Relaxed structures from a DFT study of CH3CH2C(O)CHCHCHCH adsorbed on Mo(110)

They can include metastable forms and reference structures, such as a clean host or a free molecule. Learned potentials proposed many of the starting structures, and made any amorphous part.

A slab (C7H9Mo64O), relaxed in rev-vdW-DF2 with the first 32 atoms held:
81
Lattice="10.9074 0 0 -3.6358 10.2836 0 0 0 25" pbc="T T F"
Mo 0 0 6
Mo 2.727 0 6
Mo 5.454 0 6
Mo 8.181 0 6
Mo -0.909 2.571 6
Mo 1.818 2.571 6
Mo 4.545 2.571 6
Mo 7.272 2.571 6
Mo -1.818 5.142 6
Mo 0.909 5.142 6
Mo 3.636 5.142 6
Mo 6.363 5.142 6
Mo -2.727 7.713 6
Mo 0 7.713 6
Mo 2.727 7.713 6
Mo 5.454 7.713 6
Mo 0.909 1.285 8.226
Mo 3.636 1.285 8.226
Mo 6.363 1.285 8.226
Mo 9.089 1.285 8.226
Mo 0 3.856 8.226
Mo 2.727 3.856 8.226
Mo 5.454 3.856 8.226
Mo 8.181 3.856 8.226
Mo -0.909 6.427 8.226
Mo 1.818 6.427 8.226
Mo 4.545 6.427 8.226
Mo 7.272 6.427 8.226
Mo -1.818 8.998 8.226
Mo 0.909 8.998 8.226
Mo 3.636 8.998 8.226
Mo 6.363 8.998 8.226
Mo 0.014 0.029 10.443
Mo -0.903 2.585 10.438
Mo -2.72 7.738 10.431
Mo 0.003 7.712 10.446
Mo 2.717 7.7 10.421
Mo 2.741 0.002 10.462
Mo 1.831 2.57 10.469
Mo 4.557 2.561 10.464
Mo 7.28 2.564 10.493
Mo 0.908 5.135 10.451
Mo 3.644 5.13 10.468
Mo 6.366 5.135 10.502
Mo 9.077 5.14 10.471
Mo 5.462 7.709 10.491
Mo 1.83 10.28 10.477
Mo 4.559 10.275 10.484
Mo 0.923 1.257 12.58
Mo 3.657 1.278 12.609
Mo -0.021 3.818 12.586
Mo 2.687 3.821 12.581
Mo -0.906 6.42 12.606
Mo 1.815 6.406 12.582
Mo 4.407 6.386 12.596
Mo -1.768 9.01 12.575
Mo 0.902 8.986 12.613
Mo 9.087 1.215 12.675
Mo 6.333 1.294 12.655
Mo 8.225 3.818 12.654
Mo 5.507 3.86 12.68
Mo 7.417 6.452 12.706
Mo 3.564 8.957 12.657
Mo 6.386 8.957 12.681
C 7.686 0.342 14.14
O 5.334 5.501 14.25
C 5.239 8.459 14.472
C 6.474 7.634 14.64
C 5.309 9.951 14.555
C 6.497 6.159 14.699
H 4.274 8.005 14.797
H 7.116 0.858 14.946
H 8.344 3.936 15
H 7.244 8.081 15.282
H 9.549 0.1 15.371
H 6.668 3.43 15.454
C 7.524 4.054 15.752
C 7.142 5.517 15.909
H 8.032 6.112 16.171
H 7.934 3.643 16.688
H 6.433 5.614 16.756

A slab (C7H9Mo64O), relaxed in rev-vdW-DF2 with the first 32 atoms held:
81
Lattice="10.9074 0 0 -3.6358 10.2836 0 0 0 25" pbc="T T F"
Mo 0 0 6
Mo 2.727 0 6
Mo 5.454 0 6
Mo 8.181 0 6
Mo -0.909 2.571 6
Mo 1.818 2.571 6
Mo 4.545 2.571 6
Mo 7.272 2.571 6
Mo -1.818 5.142 6
Mo 0.909 5.142 6
Mo 3.636 5.142 6
Mo 6.363 5.142 6
Mo -2.727 7.713 6
Mo 0 7.713 6
Mo 2.727 7.713 6
Mo 5.454 7.713 6
Mo 0.909 1.285 8.226
Mo 3.636 1.285 8.226
Mo 6.363 1.285 8.226
Mo 9.089 1.285 8.226
Mo 0 3.856 8.226
Mo 2.727 3.856 8.226
Mo 5.454 3.856 8.226
Mo 8.181 3.856 8.226
Mo -0.909 6.427 8.226
Mo 1.818 6.427 8.226
Mo 4.545 6.427 8.226
Mo 7.272 6.427 8.226
Mo -1.818 8.998 8.226
Mo 0.909 8.998 8.226
Mo 3.636 8.998 8.226
Mo 6.363 8.998 8.226
Mo 4.557 2.581 10.43
Mo 7.271 2.57 10.449
Mo 2.717 7.73 10.448
Mo 8.173 7.695 10.428
Mo 7.256 10.252 10.437
Mo 2.708 0.007 10.486
Mo 5.433 0.012 10.482
Mo 8.165 0.004 10.462
Mo 9.988 2.55 10.451
Mo 1.8 2.575 10.492
Mo -1.799 5.132 10.476
Mo 0.912 5.143 10.476
Mo 6.369 5.145 10.459
Mo 3.635 5.156 10.469
Mo -0.001 7.724 10.48
Mo 5.444 7.713 10.473
Mo 6.37 1.312 12.612
Mo 9.035 1.288 12.599
Mo 2.84 3.884 12.597
Mo 5.492 3.878 12.595
Mo 8.196 3.86 12.617
Mo -0.991 6.479 12.588
Mo 4.566 6.457 12.578
Mo 7.295 6.458 12.601
Mo 3.584 9.005 12.617
Mo 6.34 9.008 12.559
Mo 0.849 1.321 12.67
Mo 3.692 1.369 12.678
Mo 1.745 6.424 12.675
Mo 0.969 8.938 12.655
Mo -1.829 9.053 12.652
Mo -0.047 3.884 12.761
O -0.402 9.954 14.068
C 1.592 4.715 14.156
C 1.948 0.14 14.534
C 1.994 1.623 14.52
H 1.62 5.75 14.641
H 2.981 2.087 14.788
C 0.785 2.402 14.813
C 0.743 3.846 14.91
H 0.008 1.893 15.393
H -2.229 8.585 15.512
H 0.057 4.266 15.656
C -2.196 9.664 15.745
H -3.243 9.967 15.918
H -0.294 9.607 16.807
C -1.334 9.918 16.986
H 2.305 0.703 17.251
H -1.717 9.352 17.847

A slab (C7H9Mo64O), relaxed in rev-vdW-DF2 with the first 32 atoms held:
81
Lattice="10.9074 0 0 -3.6358 10.2836 0 0 0 25" pbc="T T F"
Mo 0 0 6
Mo 2.727 0 6
Mo 5.454 0 6
Mo 8.181 0 6
Mo -0.909 2.571 6
Mo 1.818 2.571 6
Mo 4.545 2.571 6
Mo 7.272 2.571 6
Mo -1.818 5.142 6
Mo 0.909 5.142 6
Mo 3.636 5.142 6
Mo 6.363 5.142 6
Mo -2.727 7.713 6
Mo 0 7.713 6
Mo 2.727 7.713 6
Mo 5.454 7.713 6
Mo 0.909 1.285 8.226
Mo 3.636 1.285 8.226
Mo 6.363 1.285 8.226
Mo 9.089 1.285 8.226
Mo 0 3.856 8.226
Mo 2.727 3.856 8.226
Mo 5.454 3.856 8.226
Mo 8.181 3.856 8.226
Mo -0.909 6.427 8.226
Mo 1.818 6.427 8.226
Mo 4.545 6.427 8.226
Mo 7.272 6.427 8.226
Mo -1.818 8.998 8.226
Mo 0.909 8.998 8.226
Mo 3.636 8.998 8.226
Mo 6.363 8.998 8.226
Mo 1.803 2.561 10.418
Mo 7.274 2.589 10.446
Mo 6.376 5.172 10.442
Mo 5.47 7.726 10.429
Mo 8.172 0.004 10.469
Mo -0.909 2.571 10.45
Mo 4.546 2.564 10.489
Mo -1.807 5.141 10.464
Mo 0.92 5.137 10.479
Mo 3.65 5.135 10.484
Mo -2.71 7.715 10.47
Mo 0.016 7.703 10.463
Mo 2.739 7.706 10.49
Mo -0.903 10.276 10.475
Mo 1.82 10.272 10.479
Mo 7.271 10.281 10.455
Mo 0.905 1.272 12.591
Mo 3.501 1.283 12.582
Mo 9.091 1.276 12.614
Mo -0.004 3.851 12.612
Mo 8.229 3.861 12.587
Mo -0.884 6.431 12.614
Mo 7.297 6.406 12.579
Mo 3.702 8.944 12.612
Mo -1.842 8.975 12.58
Mo 6.346 8.956 12.593
Mo 6.471 1.29 12.718
Mo 2.651 3.827 12.669
Mo 5.485 3.828 12.675
Mo 1.793 6.45 12.667
Mo 4.546 6.371 12.675
Mo 0.993 8.992 12.686
O 4.666 0.443 14.115
C 3.144 5.495 14.145
C 4.382 3.367 14.509
C 4.416 4.856 14.564
C 5.627 2.585 14.708
C 5.714 1.129 14.764
H 3.419 2.891 14.804
H 2.576 6.032 14.939
H 6.4 3.074 15.311
H 5.024 5.318 15.36
H 8.386 0.979 15.625
H 2.825 9.606 15.565
C 6.32 0.363 15.91
C 7.639 0.921 16.434
H 5.574 0.323 16.73
H 7.522 1.926 16.864
H 8.04 0.267 17.221

A slab (C7H9Mo64O), relaxed in rev-vdW-DF2 with the first 32 atoms held:
81
Lattice="10.9074 0 0 -3.6358 10.2836 0 0 0 25" pbc="T T F"
Mo 0 0 6
Mo 2.727 0 6
Mo 5.454 0 6
Mo 8.181 0 6
Mo -0.909 2.571 6
Mo 1.818 2.571 6
Mo 4.545 2.571 6
Mo 7.272 2.571 6
Mo -1.818 5.142 6
Mo 0.909 5.142 6
Mo 3.636 5.142 6
Mo 6.363 5.142 6
Mo -2.727 7.713 6
Mo 0 7.713 6
Mo 2.727 7.713 6
Mo 5.454 7.713 6
Mo 0.909 1.285 8.226
Mo 3.636 1.285 8.226
Mo 6.363 1.285 8.226
Mo 9.089 1.285 8.226
Mo 0 3.856 8.226
Mo 2.727 3.856 8.226
Mo 5.454 3.856 8.226
Mo 8.181 3.856 8.226
Mo -0.909 6.427 8.226
Mo 1.818 6.427 8.226
Mo 4.545 6.427 8.226
Mo 7.272 6.427 8.226
Mo -1.818 8.998 8.226
Mo 0.909 8.998 8.226
Mo 3.636 8.998 8.226
Mo 6.363 8.998 8.226
Mo -0.908 2.571 10.448
Mo 1.806 2.56 10.429
Mo 7.282 2.593 10.45
Mo 6.378 5.175 10.438
Mo 0.01 7.696 10.449
Mo 5.461 7.73 10.427
Mo 8.161 0.01 10.476
Mo 4.563 2.567 10.492
Mo -1.802 5.138 10.462
Mo 0.931 5.129 10.482
Mo 3.653 5.134 10.485
Mo -2.717 7.713 10.474
Mo 2.727 7.701 10.48
Mo -0.909 10.269 10.47
Mo 1.815 10.282 10.476
Mo 7.265 10.282 10.459
Mo 0.872 1.266 12.596
Mo 3.522 1.261 12.598
Mo 9.075 1.281 12.617
Mo -0.005 3.83 12.611
Mo 8.239 3.85 12.596
Mo -0.855 6.42 12.616
Mo 7.291 6.417 12.563
Mo 3.718 8.945 12.588
Mo -1.838 8.969 12.578
Mo 6.337 8.97 12.601
Mo 2.679 3.773 12.679
Mo 5.516 3.819 12.667
Mo 4.554 6.37 12.65
Mo 1.758 6.492 12.658
Mo 0.981 9.004 12.677
Mo 6.407 1.261 12.76
O 3.123 5.45 14.058
C 4.77 0.436 14.159
C 4.401 3.546 14.548
C 4.419 5.032 14.554
H 1.104 9.684 14.644
C 5.607 2.746 14.808
H 3.421 3.081 14.826
C 5.628 1.3 14.909
H 6.95 6.067 15.285
H 6.409 3.233 15.365
H 4.542 6.916 15.531
H 6.315 0.875 15.651
C 4.827 5.873 15.758
C 6.301 5.84 16.151
H 6.611 4.869 16.559
H 4.199 5.558 16.615
H 6.502 6.601 16.919

A slab (C7H9Mo64O), relaxed in rev-vdW-DF2 with the first 32 atoms held:
81
Lattice="10.9074 0 0 -3.6358 10.2836 0 0 0 25" pbc="T T F"
Mo 0 0 6
Mo 2.727 0 6
Mo 5.454 0 6
Mo 8.181 0 6
Mo -0.909 2.571 6
Mo 1.818 2.571 6
Mo 4.545 2.571 6
Mo 7.272 2.571 6
Mo -1.818 5.142 6
Mo 0.909 5.142 6
Mo 3.636 5.142 6
Mo 6.363 5.142 6
Mo -2.727 7.713 6
Mo 0 7.713 6
Mo 2.727 7.713 6
Mo 5.454 7.713 6
Mo 0.909 1.285 8.226
Mo 3.636 1.285 8.226
Mo 6.363 1.285 8.226
Mo 9.089 1.285 8.226
Mo 0 3.856 8.226
Mo 2.727 3.856 8.226
Mo 5.454 3.856 8.226
Mo 8.181 3.856 8.226
Mo -0.909 6.427 8.226
Mo 1.818 6.427 8.226
Mo 4.545 6.427 8.226
Mo 7.272 6.427 8.226
Mo -1.818 8.998 8.226
Mo 0.909 8.998 8.226
Mo 3.636 8.998 8.226
Mo 6.363 8.998 8.226
Mo 5.452 0 10.441
Mo 4.531 2.555 10.428
Mo 9.976 2.578 10.448
Mo -2.706 7.713 10.439
Mo 2.753 7.73 10.421
Mo 8.181 0.014 10.459
Mo 10.904 0.002 10.469
Mo 1.796 2.562 10.458
Mo 7.247 2.585 10.479
Mo -1.817 5.144 10.463
Mo 0.919 5.131 10.498
Mo 3.646 5.133 10.521
Mo 6.349 5.155 10.483
Mo 0.017 7.702 10.464
Mo 5.472 7.721 10.455
Mo -0.911 10.274 10.451
Mo 0.882 1.249 12.559
Mo 3.65 1.252 12.578
Mo 6.344 1.323 12.61
Mo 9.083 1.285 12.613
Mo 8.267 3.815 12.596
Mo 7.286 6.394 12.64
Mo -0.959 6.456 12.616
Mo -1.815 8.986 12.594
Mo 0.923 8.974 12.601
Mo 3.626 9.032 12.574
Mo 6.356 9.006 12.572
Mo 2.733 3.705 12.671
Mo -0.048 3.906 12.668
Mo 1.847 6.492 12.684
Mo 4.532 6.52 12.703
Mo 5.405 3.806 12.785
C 5.959 5.613 14.157
O 1.319 4.113 14.251
C 3.079 5.666 14.546
C 1.61 5.454 14.632
H 6.946 5.938 14.633
C 3.907 4.393 14.66
C 5.327 4.569 14.893
H 3.439 6.488 15.184
H 3.454 3.586 15.254
H 0.757 8.041 15.476
H -0.261 5.729 15.61
H 5.835 4.002 15.68
C 0.808 5.895 15.838
C 1.028 7.337 16.281
H 2.076 7.527 16.558
H 1.057 5.205 16.67
H 0.403 7.566 17.156
